Relaxed structures from a DFT study of these cases:
- a 2-atom In cluster on hydroxylated α-Al2O3(0001), with 15.3 bridging OH per nm²
- a single In adatom on hydroxylated α-Al2O3(0001), with 15.3 bridging OH per nm²
- a 3-atom In cluster on hydroxylated α-Al2O3(0001), with 15.3 bridging OH per nm²
- a 4-atom In cluster on hydroxylated α-Al2O3(0001), with 15.3 bridging OH per nm²
- a 5-atom In cluster on hydroxylated α-Al2O3(0001), with 15.3 bridging OH per nm²
- a 6-atom In cluster on hydroxylated α-Al2O3(0001), with 15.3 bridging OH per nm²

They can include metastable forms and reference structures, such as a clean host or a free molecule. Learned potentials proposed many of the starting structures, and made any amorphous part.

A slab (Al49H21In2O84, net moment 2 μB), relaxed in PBEsol with the first 35 atoms held:
156
Lattice="12.5758 0 0 -6.2879 10.891 0 0 0 26" pbc="T T F"
Al 0.001 0 2
Al 8.085 1.556 2
Al 3.594 3.112 2
Al -0.897 4.668 2
Al 7.187 6.224 2
Al 2.696 7.78 2
Al -1.796 9.336 2
O 11.002 0.59 2.137
O 1.299 1.069 2.137
O 3.871 1.453 2.137
O 6.511 2.146 2.137
O 9.383 2.625 2.137
O -0.621 3.009 2.137
O 2.019 3.702 2.137
O 4.892 4.181 2.137
O 7.464 4.565 2.137
O -2.472 5.258 2.137
O 0.401 5.737 2.137
O 2.972 6.121 2.137
O 5.612 6.814 2.137
O -4.091 7.293 2.137
O -1.519 7.677 2.137
O 1.121 8.369 2.137
O 3.994 8.848 2.137
O 6.565 9.233 2.137
O -3.37 9.925 2.137
O -0.498 10.404 2.137
O 2.074 10.788 2.137
Al 5.39 1.038 3.002
Al 0.899 2.594 3.002
Al 8.984 4.149 3.002
Al 4.492 5.705 3.002
Al 0.001 7.261 3.002
Al -4.49 8.817 3.002
Al 3.594 10.373 3.002
Al 2.694 0.519 3.292
Al 10.78 2.075 3.293
Al 6.289 3.632 3.293
Al 1.797 5.187 3.292
Al -2.695 6.742 3.293
Al 5.391 8.298 3.293
Al 0.9 9.854 3.292
O 4.275 0.068 4.291
O 6.787 0.559 4.291
O 9.6 0.931 4.288
O -0.218 1.623 4.288
O 2.296 2.112 4.286
O 5.109 2.488 4.292
O 7.864 3.178 4.294
O 10.378 3.669 4.288
O 0.616 4.045 4.286
O 3.377 4.735 4.287
O 5.89 5.224 4.289
O 8.701 5.6 4.289
O -1.116 6.292 4.29
O 1.397 6.781 4.287
O 4.212 7.155 4.288
O 6.97 7.847 4.291
O -3.094 8.337 4.29
O -0.28 8.714 4.289
O 2.477 9.402 4.291
O 4.991 9.892 4.287
O -4.771 10.267 4.29
Al 8.088 1.555 5.166
Al 3.591 3.113 5.161
Al -0.898 4.666 5.166
Al 7.189 6.223 5.169
Al 2.699 7.775 5.162
Al -1.795 9.334 5.158
Al -6.287 10.89 5.165
Al 5.385 1.043 5.622
Al 0.892 2.595 5.621
Al 8.98 4.151 5.627
Al 4.491 5.703 5.625
Al -0.003 7.257 5.621
Al -4.494 8.818 5.629
Al 3.594 10.371 5.623
O 8.358 0.12 6.483
O 11.184 0.477 6.485
O 1.106 0.961 6.476
O 3.861 1.669 6.484
O 6.692 2.026 6.508
O 9.197 2.517 6.483
O -0.625 3.236 6.477
O 2.203 3.592 6.474
O 4.707 4.069 6.482
O 7.461 4.788 6.486
O -2.289 5.149 6.487
O 0.214 5.631 6.481
O 2.969 6.342 6.477
O 5.799 6.698 6.488
O 8.302 7.189 6.489
O -1.52 7.904 6.478
O 1.306 8.253 6.483
O 3.808 8.739 6.482
O 6.562 9.456 6.48
O -3.179 9.819 6.495
O -0.68 10.307 6.49
Al 2.671 0.522 7.409
Al 10.788 2.077 7.415
Al 6.289 3.631 7.419
Al 1.796 5.183 7.41
Al -2.693 6.742 7.42
Al 5.394 8.294 7.412
Al 0.905 9.843 7.385
Al 3.564 3.13 7.74
Al 2.676 7.789 7.747
Al -1.802 9.345 7.736
Al 12.548 0.02 7.754
Al 8.08 1.578 7.752
Al -0.922 4.692 7.753
Al 7.163 6.243 7.759
H 4.829 0.7 8.597
O 9.623 1.09 8.591
O 2.41 2.006 8.603
O 5.108 2.628 8.597
O 10.519 3.558 8.639
O 0.623 4.2 8.594
O 6.029 5.102 8.644
O 8.71 5.763 8.605
O 1.539 6.665 8.638
O 4.219 7.301 8.594
O -2.937 8.239 8.648
O -0.257 8.888 8.597
O 2.302 9.337 8.643
O 5.128 9.773 8.64
H 3.1 9.922 8.636
O -4.764 10.425 8.595
O 4.115 0.014 8.66
O 7.013 0.427 8.734
O -0.416 1.554 8.651
H 0.357 2.17 8.657
O 7.666 3.1 8.664
H 8.433 3.723 8.7
O 3.174 4.656 8.653
H 3.937 5.282 8.67
O -1.316 6.223 8.657
H -0.548 6.843 8.68
O 6.764 7.773 8.66
H 7.525 8.401 8.68
H 1.334 10.807 9.316
H 9.761 1.341 9.517
H 2.655 1.802 9.527
H 5.158 2.933 9.523
H -1.645 3.246 9.462
H 0.791 4.474 9.506
H 6.428 4.793 9.475
H 8.875 6.038 9.517
H 1.956 6.361 9.461
H 4.393 7.569 9.506
H -2.527 7.939 9.478
H -0.134 9.19 9.515
H 5.543 9.474 9.466
H -4.605 10.657 9.532
In -2.338 10.877 11.127
In 6.618 1.387 11.221

A slab (Al49H21In2O84, net moment 2 μB), relaxed in rev-vdW-DF2 with the first 35 atoms held:
156
Lattice="12.5758 0 0 -6.2879 10.891 0 0 0 26" pbc="T T F"
Al 0.001 0 2
Al 8.085 1.556 2
Al 3.594 3.112 2
Al -0.897 4.668 2
Al 7.187 6.224 2
Al 2.696 7.78 2
Al -1.796 9.336 2
O 11.002 0.59 2.137
O 1.299 1.069 2.137
O 3.871 1.453 2.137
O 6.511 2.146 2.137
O 9.383 2.625 2.137
O -0.621 3.009 2.137
O 2.019 3.702 2.137
O 4.892 4.181 2.137
O 7.464 4.565 2.137
O -2.472 5.258 2.137
O 0.401 5.737 2.137
O 2.972 6.121 2.137
O 5.612 6.814 2.137
O -4.091 7.293 2.137
O -1.519 7.677 2.137
O 1.121 8.369 2.137
O 3.994 8.848 2.137
O 6.565 9.233 2.137
O -3.37 9.925 2.137
O -0.498 10.404 2.137
O 2.074 10.788 2.137
Al 5.39 1.038 3.002
Al 0.899 2.594 3.002
Al 8.984 4.149 3.002
Al 4.492 5.705 3.002
Al 0.001 7.261 3.002
Al -4.49 8.817 3.002
Al 3.594 10.373 3.002
Al 2.694 0.519 3.3
Al 10.78 2.075 3.301
Al 6.289 3.632 3.301
Al 1.797 5.187 3.3
Al -2.695 6.742 3.301
Al 5.391 8.298 3.301
Al 0.9 9.854 3.3
O 4.274 0.067 4.301
O 6.788 0.558 4.3
O 9.599 0.933 4.297
O -0.218 1.622 4.298
O 2.298 2.112 4.295
O 5.108 2.489 4.301
O 7.864 3.177 4.303
O 10.38 3.669 4.298
O 0.615 4.046 4.296
O 3.376 4.734 4.297
O 5.891 5.224 4.298
O 8.7 5.601 4.299
O -1.117 6.291 4.3
O 1.399 6.78 4.296
O 4.211 7.157 4.298
O 6.969 7.845 4.301
O -3.092 8.337 4.299
O -0.281 8.715 4.299
O 2.477 9.401 4.3
O 4.993 9.892 4.296
O -4.771 10.268 4.3
Al 8.088 1.555 5.18
Al 3.591 3.113 5.174
Al -0.898 4.666 5.181
Al 7.188 6.222 5.183
Al 2.698 7.776 5.177
Al -1.796 9.334 5.173
Al -6.287 10.889 5.179
Al 5.386 1.042 5.638
Al 0.892 2.595 5.638
Al 8.98 4.151 5.644
Al 4.491 5.704 5.641
Al -0.002 7.257 5.638
Al -4.493 8.818 5.645
Al 3.595 10.371 5.639
O 8.359 0.118 6.502
O 11.184 0.479 6.504
O 1.109 0.962 6.497
O 3.863 1.667 6.507
O 6.689 2.027 6.527
O 9.198 2.518 6.504
O -0.625 3.234 6.501
O 2.203 3.595 6.494
O 4.709 4.071 6.502
O 7.46 4.786 6.507
O -2.29 5.15 6.507
O 0.215 5.631 6.504
O 2.969 6.341 6.501
O 5.797 6.701 6.508
O 8.303 7.189 6.509
O -1.521 7.902 6.5
O 1.306 8.255 6.501
O 3.811 8.74 6.503
O 6.562 9.454 6.503
O -3.182 9.821 6.517
O -0.68 10.306 6.511
Al 2.675 0.522 7.437
Al 10.786 2.076 7.441
Al 6.29 3.631 7.446
Al 1.796 5.183 7.438
Al -2.693 6.742 7.445
Al 5.394 8.295 7.44
Al 0.906 9.844 7.413
Al 12.549 0.02 7.777
Al 8.076 1.577 7.777
Al 3.566 3.132 7.763
Al -0.923 4.691 7.779
Al 7.164 6.243 7.784
Al 2.676 7.791 7.774
Al -1.802 9.345 7.763
O 9.62 1.09 8.621
O 2.413 2.01 8.632
O 5.105 2.636 8.632
O 0.622 4.201 8.625
O 8.709 5.763 8.634
O 4.218 7.304 8.624
O -0.258 8.88 8.621
O -4.764 10.429 8.627
O 4.115 0.009 8.7
O 6.991 0.433 8.743
H 4.842 0.676 8.653
O -0.415 1.551 8.681
H 0.35 2.17 8.699
O 7.667 3.098 8.692
O 10.513 3.562 8.664
H 8.43 3.719 8.734
O 3.174 4.653 8.684
O 6.025 5.109 8.671
H 3.933 5.279 8.713
O -1.316 6.22 8.687
O 1.534 6.67 8.665
H -0.551 6.838 8.719
O 6.766 7.771 8.69
O -2.944 8.243 8.673
H 7.526 8.395 8.723
O 2.297 9.332 8.675
O 5.124 9.78 8.666
H 3.086 9.923 8.684
H 1.268 10.849 9.388
H 9.768 1.323 9.55
H -1.693 3.28 9.516
H 0.789 4.452 9.544
H 6.395 4.83 9.525
H 1.91 6.396 9.516
H 4.39 7.549 9.544
H -2.574 7.962 9.527
H -0.114 9.137 9.547
H 5.5 9.508 9.519
H 2.644 1.827 9.561
H 5.153 2.957 9.55
H 8.874 6.013 9.554
H -4.631 10.657 9.565
In -2.318 10.83 11.227
In 6.649 1.485 11.382

A slab (Al49H21In3O84, net moment 1 μB), relaxed in r2SCAN+rVV10 with the first 35 atoms held:
157
Lattice="12.5758 0 0 -6.2879 10.891 0 0 0 26" pbc="T T F"
Al 0.001 0 2
Al 8.085 1.556 2
Al 3.594 3.112 2
Al -0.897 4.668 2
Al 7.187 6.224 2
Al 2.696 7.78 2
Al -1.796 9.336 2
O 11.002 0.59 2.137
O 1.299 1.069 2.137
O 3.871 1.453 2.137
O 6.511 2.146 2.137
O 9.383 2.625 2.137
O -0.621 3.009 2.137
O 2.019 3.702 2.137
O 4.892 4.181 2.137
O 7.464 4.565 2.137
O -2.472 5.258 2.137
O 0.401 5.737 2.137
O 2.972 6.121 2.137
O 5.612 6.814 2.137
O -4.091 7.293 2.137
O -1.519 7.677 2.137
O 1.121 8.369 2.137
O 3.994 8.848 2.137
O 6.565 9.233 2.137
O -3.37 9.925 2.137
O -0.498 10.404 2.137
O 2.074 10.788 2.137
Al 5.39 1.038 3.002
Al 0.899 2.594 3.002
Al 8.984 4.149 3.002
Al 4.492 5.705 3.002
Al 0.001 7.261 3.002
Al -4.49 8.817 3.002
Al 3.594 10.373 3.002
Al 2.696 0.519 3.276
Al 10.779 2.076 3.278
Al 6.289 3.631 3.279
Al 1.797 5.188 3.279
Al -2.694 6.742 3.279
Al 5.39 8.297 3.279
Al 0.9 9.854 3.279
O 4.276 0.063 4.28
O 6.789 0.559 4.278
O 9.598 0.932 4.281
O -0.217 1.621 4.277
O 2.298 2.115 4.276
O 5.106 2.487 4.276
O 7.868 3.176 4.28
O 10.383 3.671 4.277
O 0.612 4.044 4.28
O 3.377 4.732 4.279
O 5.891 5.228 4.277
O 8.698 5.601 4.278
O -1.113 6.289 4.279
O 1.4 6.783 4.279
O 4.207 7.157 4.279
O 6.972 7.844 4.28
O -3.092 8.34 4.278
O -0.283 8.712 4.279
O 2.48 9.4 4.281
O 4.992 9.896 4.278
O -4.774 10.269 4.279
Al -0.001 0 5.141
Al 3.596 3.111 5.148
Al -1.792 9.331 5.15
Al 8.086 1.555 5.157
Al -0.901 4.669 5.156
Al 7.187 6.22 5.156
Al 2.697 7.778 5.159
Al 5.394 1.036 5.607
Al 0.894 2.602 5.604
Al 8.98 4.151 5.611
Al 4.489 5.707 5.613
Al 0.002 7.258 5.613
Al -4.492 8.812 5.609
Al 3.588 10.373 5.615
O 8.361 0.121 6.47
O 11.187 0.48 6.482
O 1.107 0.968 6.454
O 3.875 1.67 6.461
O 6.693 2.032 6.47
O 9.192 2.519 6.465
O -0.624 3.223 6.472
O 2.205 3.587 6.466
O 4.709 4.073 6.462
O 7.465 4.79 6.467
O -2.288 5.145 6.465
O 0.214 5.626 6.468
O 2.973 6.344 6.469
O 5.797 6.701 6.47
O 8.3 7.19 6.47
O -1.521 7.898 6.462
O 1.305 8.254 6.472
O 3.809 8.745 6.471
O 6.565 9.455 6.459
O -3.185 9.813 6.476
O -0.686 10.299 6.474
Al 2.686 0.52 7.357
Al 10.763 2.078 7.392
Al 6.294 3.63 7.398
Al 1.799 5.185 7.402
Al -2.693 6.737 7.396
Al 5.39 8.294 7.397
Al 0.906 9.849 7.405
Al 12.568 0.001 7.699
Al 8.061 1.573 7.73
Al 3.583 3.14 7.712
Al -0.917 4.687 7.729
Al 7.165 6.244 7.73
Al 2.674 7.795 7.734
Al -1.807 9.339 7.717
O 4.1 0.003 8.64
O 6.929 0.446 8.609
H 4.873 0.604 8.601
O 9.611 1.107 8.574
O -0.373 1.55 8.641
O 2.459 1.998 8.59
H 0.357 2.199 8.571
O 5.112 2.651 8.569
O 7.663 3.099 8.625
O 10.52 3.557 8.59
O 0.624 4.199 8.565
O 3.172 4.648 8.624
O 6.035 5.111 8.607
O 8.706 5.775 8.575
O -1.322 6.208 8.624
O 1.54 6.664 8.605
O 4.218 7.33 8.575
O 6.764 7.769 8.626
O -2.935 8.232 8.623
O -0.274 8.88 8.569
O 2.273 9.32 8.631
O 5.156 9.792 8.618
O -4.753 10.453 8.561
H 8.415 3.714 8.651
H 3.92 5.266 8.675
H -0.565 6.817 8.663
H 7.518 8.382 8.668
H 3.025 9.934 8.672
H 2.915 1.608 9.353
H 5.542 9.495 9.448
H 7.271 0.175 9.466
H 9.735 1.338 9.501
H 5.247 2.899 9.486
H -1.802 3.363 9.499
H 0.769 4.39 9.498
H 6.398 4.838 9.454
H 8.87 6.024 9.485
H 1.869 6.393 9.467
H 4.377 7.566 9.489
H -2.538 7.945 9.453
H -0.131 9.081 9.498
H -4.695 10.773 9.479
In -0.414 1.258 11.11
In -2.486 10.65 11.179
In 2.188 2.5 11.468

A slab (Al49H21In3O84, net moment 1 μB), relaxed in r2SCAN+rVV10 with the first 35 atoms held:
157
Lattice="12.5758 0 0 -6.2879 10.891 0 0 0 26" pbc="T T F"
Al 0.001 0 2
Al 8.085 1.556 2
Al 3.594 3.112 2
Al -0.897 4.668 2
Al 7.187 6.224 2
Al 2.696 7.78 2
Al -1.796 9.336 2
O 11.002 0.59 2.137
O 1.299 1.069 2.137
O 3.871 1.453 2.137
O 6.511 2.146 2.137
O 9.383 2.625 2.137
O -0.621 3.009 2.137
O 2.019 3.702 2.137
O 4.892 4.181 2.137
O 7.464 4.565 2.137
O -2.472 5.258 2.137
O 0.401 5.737 2.137
O 2.972 6.121 2.137
O 5.612 6.814 2.137
O -4.091 7.293 2.137
O -1.519 7.677 2.137
O 1.121 8.369 2.137
O 3.994 8.848 2.137
O 6.565 9.233 2.137
O -3.37 9.925 2.137
O -0.498 10.404 2.137
O 2.074 10.788 2.137
Al 5.39 1.038 3.002
Al 0.899 2.594 3.002
Al 8.984 4.149 3.002
Al 4.492 5.705 3.002
Al 0.001 7.261 3.002
Al -4.49 8.817 3.002
Al 3.594 10.373 3.002
Al 2.696 0.519 3.279
Al 10.779 2.074 3.277
Al 6.288 3.631 3.279
Al 1.799 5.188 3.278
Al -2.695 6.744 3.278
Al 5.39 8.298 3.279
Al 0.899 9.854 3.28
O 4.276 0.064 4.28
O 6.789 0.558 4.277
O 9.598 0.934 4.28
O -0.215 1.62 4.28
O 2.298 2.115 4.278
O 5.106 2.488 4.278
O 7.869 3.177 4.278
O 10.383 3.674 4.277
O 0.616 4.044 4.277
O 3.378 4.732 4.28
O 5.891 5.228 4.276
O 8.699 5.601 4.28
O -1.114 6.288 4.279
O 1.399 6.783 4.278
O 4.206 7.157 4.278
O 6.97 7.844 4.279
O -3.091 8.338 4.279
O -0.286 8.711 4.281
O 2.479 9.4 4.28
O 4.992 9.897 4.279
O -4.775 10.269 4.278
Al -0.895 4.667 5.14
Al -6.285 10.889 5.15
Al 8.083 1.556 5.151
Al 3.598 3.11 5.157
Al 7.184 6.222 5.154
Al 2.696 7.778 5.157
Al -1.797 9.334 5.159
Al 5.387 1.034 5.613
Al 0.904 2.591 5.605
Al 8.977 4.157 5.608
Al 4.489 5.705 5.611
Al -0.001 7.265 5.61
Al -4.493 8.816 5.611
Al 3.59 10.372 5.612
O 8.364 0.123 6.467
O 11.185 0.481 6.48
O 1.111 0.964 6.472
O 3.87 1.674 6.468
O 6.694 2.031 6.467
O 9.196 2.526 6.46
O -0.621 3.225 6.456
O 2.205 3.587 6.467
O 4.706 4.075 6.466
O 7.46 4.787 6.463
O -2.285 5.152 6.475
O 0.217 5.631 6.465
O 2.973 6.345 6.466
O 5.793 6.7 6.468
O 8.294 7.186 6.465
O -1.521 7.889 6.476
O 1.306 8.256 6.47
O 3.809 8.746 6.47
O 6.561 9.455 6.461
O -3.185 9.809 6.469
O -0.682 10.294 6.471
Al 2.703 0.513 7.402
Al 10.765 2.076 7.372
Al 6.285 3.628 7.394
Al 1.812 5.185 7.396
Al -2.711 6.746 7.397
Al 5.388 8.294 7.398
Al 0.903 9.852 7.402
Al 12.563 0.002 7.715
Al 8.062 1.572 7.72
Al 3.576 3.128 7.729
Al -0.899 4.682 7.69
Al 7.159 6.241 7.726
Al 2.675 7.799 7.731
Al -1.813 9.353 7.734
O 0.632 4.198 8.545
O 6.939 0.447 8.609
O 9.612 1.124 8.578
O -0.385 1.561 8.633
O 2.438 2.002 8.609
H 0.384 2.163 8.562
O 5.116 2.652 8.571
O 7.671 3.102 8.615
O -2.016 3.564 8.604
H 8.398 3.747 8.606
O 3.174 4.651 8.627
O 6.041 5.108 8.612
O 8.709 5.769 8.567
O 1.536 6.666 8.597
H -0.54 6.844 8.602
O 4.215 7.327 8.573
O 6.76 7.765 8.622
O -2.953 8.222 8.593
O -0.272 8.869 8.568
O 2.273 9.32 8.631
O 5.146 9.79 8.621
O -4.766 10.435 8.569
O -2.218 10.874 8.631
H 4.824 0.597 8.666
H 3.926 5.265 8.666
O -1.281 6.205 8.65
H 7.513 8.38 8.653
H 3.026 9.933 8.675
H -1.515 3.274 9.39
H 7.299 0.181 9.459
H 9.682 1.435 9.489
H 2.791 1.721 9.458
H 5.284 2.896 9.482
H 0.786 4.367 9.479
H 6.41 4.849 9.462
H 8.814 5.96 9.508
H 1.857 6.405 9.465
H 4.381 7.562 9.487
H -2.702 8.014 9.499
H -0.104 9.063 9.491
H 5.533 9.509 9.457
H -4.632 10.65 9.496
In -1.198 5.883 11.149
In -0.481 1.497 11.176
In 9.639 3.565 11.373

A slab (Al49H21In3O84, net moment 1 μB), relaxed in r2SCAN+rVV10 with the first 35 atoms held:
157
Lattice="12.5758 0 0 -6.2879 10.891 0 0 0 26" pbc="T T F"
Al 0.001 0 2
Al 8.085 1.556 2
Al 3.594 3.112 2
Al -0.897 4.668 2
Al 7.187 6.224 2
Al 2.696 7.78 2
Al -1.796 9.336 2
O 11.002 0.59 2.137
O 1.299 1.069 2.137
O 3.871 1.453 2.137
O 6.511 2.146 2.137
O 9.383 2.625 2.137
O -0.621 3.009 2.137
O 2.019 3.702 2.137
O 4.892 4.181 2.137
O 7.464 4.565 2.137
O -2.472 5.258 2.137
O 0.401 5.737 2.137
O 2.972 6.121 2.137
O 5.612 6.814 2.137
O -4.091 7.293 2.137
O -1.519 7.677 2.137
O 1.121 8.369 2.137
O 3.994 8.848 2.137
O 6.565 9.233 2.137
O -3.37 9.925 2.137
O -0.498 10.404 2.137
O 2.074 10.788 2.137
Al 5.39 1.038 3.002
Al 0.899 2.594 3.002
Al 8.984 4.149 3.002
Al 4.492 5.705 3.002
Al 0.001 7.261 3.002
Al -4.49 8.817 3.002
Al 3.594 10.373 3.002
Al 2.695 0.518 3.278
Al 10.78 2.074 3.278
Al 6.291 3.631 3.278
Al 1.797 5.188 3.278
Al -2.695 6.743 3.278
Al 5.39 8.299 3.279
Al 0.899 9.854 3.278
O 4.276 0.065 4.279
O 6.79 0.56 4.275
O 9.597 0.932 4.277
O -0.214 1.621 4.28
O 2.298 2.12 4.28
O 5.107 2.489 4.277
O 7.869 3.176 4.278
O 10.383 3.671 4.275
O 0.617 4.044 4.281
O 3.376 4.731 4.283
O 5.889 5.227 4.278
O 8.697 5.6 4.276
O -1.114 6.288 4.276
O 1.401 6.783 4.277
O 4.204 7.154 4.281
O 6.97 7.844 4.279
O -3.092 8.34 4.275
O -0.285 8.712 4.276
O 2.48 9.4 4.278
O 4.993 9.894 4.277
O -4.776 10.269 4.278
Al 3.598 3.11 5.145
Al -0.9 4.667 5.15
Al 8.088 1.554 5.154
Al 7.188 6.222 5.155
Al 2.693 7.781 5.155
Al -1.796 9.333 5.152
Al -6.288 10.89 5.154
Al 5.394 1.034 5.608
Al 0.896 2.596 5.611
Al 8.98 4.149 5.609
Al 4.49 5.708 5.608
Al -0.004 7.265 5.607
Al -4.495 8.815 5.61
Al 3.592 10.372 5.612
O 8.363 0.119 6.465
O 11.188 0.477 6.467
O 1.119 0.971 6.47
O 3.866 1.673 6.458
O 6.697 2.032 6.464
O 9.198 2.519 6.463
O -0.621 3.232 6.464
O 2.202 3.59 6.496
O 4.705 4.074 6.469
O 7.462 4.788 6.463
O -2.291 5.144 6.463
O 0.209 5.631 6.456
O 2.969 6.334 6.476
O 5.795 6.701 6.469
O 8.298 7.186 6.464
O -1.521 7.899 6.462
O 1.308 8.257 6.462
O 3.809 8.74 6.468
O 6.567 9.458 6.465
O -3.188 9.811 6.465
O -0.683 10.297 6.463
Al 2.696 0.508 7.385
Al 10.776 2.073 7.391
Al 6.304 3.629 7.394
Al 1.774 5.196 7.386
Al -2.696 6.739 7.393
Al 5.396 8.299 7.398
Al 0.901 9.85 7.392
Al 12.559 0.019 7.725
Al 8.066 1.573 7.725
Al 3.595 3.108 7.702
Al -0.926 4.685 7.717
Al 7.167 6.245 7.726
Al 2.679 7.802 7.728
Al -1.818 9.347 7.72
O 6.934 0.444 8.605
H 4.851 0.579 8.632
O 9.607 1.099 8.57
O -0.414 1.553 8.61
H 0.318 2.192 8.597
O 5.13 2.652 8.552
O 7.667 3.097 8.624
O -2.045 3.556 8.606
O 0.625 4.228 8.581
O 3.235 4.669 8.634
O 6.03 5.115 8.598
H 3.983 5.299 8.553
O 8.705 5.765 8.566
O -1.323 6.208 8.617
O 1.533 6.672 8.575
H -0.578 6.831 8.64
O 4.218 7.318 8.569
O 6.765 7.766 8.626
O -2.949 8.223 8.602
O -0.278 8.878 8.568
O 2.27 9.319 8.628
O 5.142 9.784 8.608
O -4.762 10.453 8.573
O -2.209 10.878 8.614
O 2.497 2.007 8.667
H 8.42 3.71 8.659
H 7.519 8.378 8.662
H 3.022 9.935 8.662
H 7.305 0.172 9.448
H 3.012 1.626 9.392
H 9.773 1.352 9.479
H 5.318 2.793 9.483
H -1.681 3.305 9.46
H 0.678 4.529 9.499
H 6.364 4.845 9.458
H 8.875 5.997 9.479
H 1.708 6.505 9.508
H 4.377 7.541 9.487
H -2.587 7.957 9.451
H -0.124 9.133 9.478
H 5.507 9.519 9.457
H -4.617 10.705 9.488
In 3.149 4.527 10.975
In 1.156 2.28 11.41
In 2.183 4.019 13.527

A slab (Al49H21In3O84, net moment 1 μB), relaxed in r2SCAN+rVV10 with the first 35 atoms held:
157
Lattice="12.5758 0 0 -6.2879 10.891 0 0 0 26" pbc="T T F"
Al 0.001 0 2
Al 8.085 1.556 2
Al 3.594 3.112 2
Al -0.897 4.668 2
Al 7.187 6.224 2
Al 2.696 7.78 2
Al -1.796 9.336 2
O 11.002 0.59 2.137
O 1.299 1.069 2.137
O 3.871 1.453 2.137
O 6.511 2.146 2.137
O 9.383 2.625 2.137
O -0.621 3.009 2.137
O 2.019 3.702 2.137
O 4.892 4.181 2.137
O 7.464 4.565 2.137
O -2.472 5.258 2.137
O 0.401 5.737 2.137
O 2.972 6.121 2.137
O 5.612 6.814 2.137
O -4.091 7.293 2.137
O -1.519 7.677 2.137
O 1.121 8.369 2.137
O 3.994 8.848 2.137
O 6.565 9.233 2.137
O -3.37 9.925 2.137
O -0.498 10.404 2.137
O 2.074 10.788 2.137
Al 5.39 1.038 3.002
Al 0.899 2.594 3.002
Al 8.984 4.149 3.002
Al 4.492 5.705 3.002
Al 0.001 7.261 3.002
Al -4.49 8.817 3.002
Al 3.594 10.373 3.002
Al 2.695 0.518 3.282
Al 10.779 2.073 3.281
Al 6.291 3.632 3.281
Al 1.797 5.188 3.28
Al -2.695 6.743 3.282
Al 5.392 8.299 3.283
Al 0.899 9.855 3.281
O 4.273 0.068 4.282
O 6.786 0.56 4.276
O 9.599 0.932 4.277
O -0.214 1.62 4.283
O 2.296 2.117 4.28
O 5.104 2.49 4.276
O 7.87 3.177 4.278
O 10.384 3.668 4.276
O 0.613 4.043 4.283
O 3.376 4.735 4.279
O 5.892 5.229 4.277
O 8.702 5.601 4.278
O -1.112 6.288 4.281
O 1.398 6.78 4.281
O 4.206 7.154 4.279
O 6.974 7.846 4.282
O -3.09 8.341 4.281
O -0.284 8.711 4.279
O 2.478 9.399 4.278
O 4.993 9.892 4.278
O -4.773 10.271 4.284
Al 3.594 3.113 5.14
Al -0.904 4.666 5.146
Al 8.086 1.553 5.155
Al 7.193 6.225 5.156
Al 2.695 7.782 5.151
Al -1.794 9.337 5.152
Al 6.287 10.886 5.156
Al 5.392 1.04 5.611
Al 0.893 2.592 5.607
Al 8.978 4.146 5.611
Al 4.498 5.713 5.607
Al -0.001 7.263 5.61
Al -4.488 8.818 5.621
Al 3.589 10.37 5.614
O 8.356 0.124 6.452
O 11.19 0.47 6.467
O 1.109 0.975 6.48
O 3.866 1.674 6.465
O 6.695 2.043 6.457
O 9.195 2.515 6.459
O -0.625 3.215 6.475
O 2.205 3.6 6.468
O 4.715 4.079 6.457
O 7.468 4.795 6.463
O -2.284 5.136 6.461
O 0.211 5.621 6.473
O 2.966 6.342 6.466
O 5.802 6.705 6.465
O 8.31 7.188 6.471
O -1.519 7.887 6.466
O 1.302 8.258 6.468
O 3.811 8.736 6.46
O 6.571 9.458 6.47
O -3.182 9.815 6.484
O -0.69 10.298 6.464
Al 2.687 0.523 7.399
Al 10.751 2.043 7.393
Al 6.312 3.639 7.405
Al 1.794 5.198 7.365
Al -2.683 6.73 7.4
Al 5.396 8.292 7.403
Al 0.906 9.877 7.4
Al 12.56 0.006 7.734
Al 8.05 1.586 7.733
Al 3.636 3.136 7.694
Al -0.928 4.637 7.71
Al 7.177 6.247 7.731
Al 2.68 7.812 7.718
Al -1.794 9.332 7.718
H 1.658 2.582 8.535
O 5.138 2.662 8.546
H 3.944 5.326 8.549
O 4.104 0.019 8.615
O 6.905 0.476 8.572
H 4.87 0.627 8.561
O 9.574 1.076 8.552
O 2.476 2.065 8.624
O 7.676 3.117 8.615
O 10.511 3.535 8.59
H 8.427 3.732 8.642
O 0.644 4.165 8.587
O 3.204 4.687 8.597
O 6.03 5.125 8.589
O 8.718 5.776 8.575
O -1.309 6.149 8.634
H -0.483 6.648 8.632
O 1.492 6.697 8.601
O 4.205 7.308 8.556
O 6.766 7.762 8.627
O -2.908 8.218 8.618
O -0.264 9.015 8.619
O 2.276 9.326 8.606
O 5.138 9.764 8.598
O -4.757 10.483 8.593
O -0.518 1.479 8.659
H 7.507 8.387 8.684
H 3.022 9.947 8.657
H 0.067 2.177 8.955
H 0.134 8.252 9.037
H 7.131 0.155 9.449
H 9.777 1.24 9.472
H 5.229 2.769 9.501
H -1.837 3.333 9.499
H 0.751 4.458 9.504
H 6.303 4.855 9.47
H 8.863 6.02 9.49
H 1.803 6.477 9.496
H 4.355 7.468 9.49
H -2.564 7.98 9.486
H 5.463 9.515 9.467
H -4.645 10.772 9.512
In 2.556 2.009 11.138
In -2.002 10.581 11.089
In 3.242 4.805 11.163
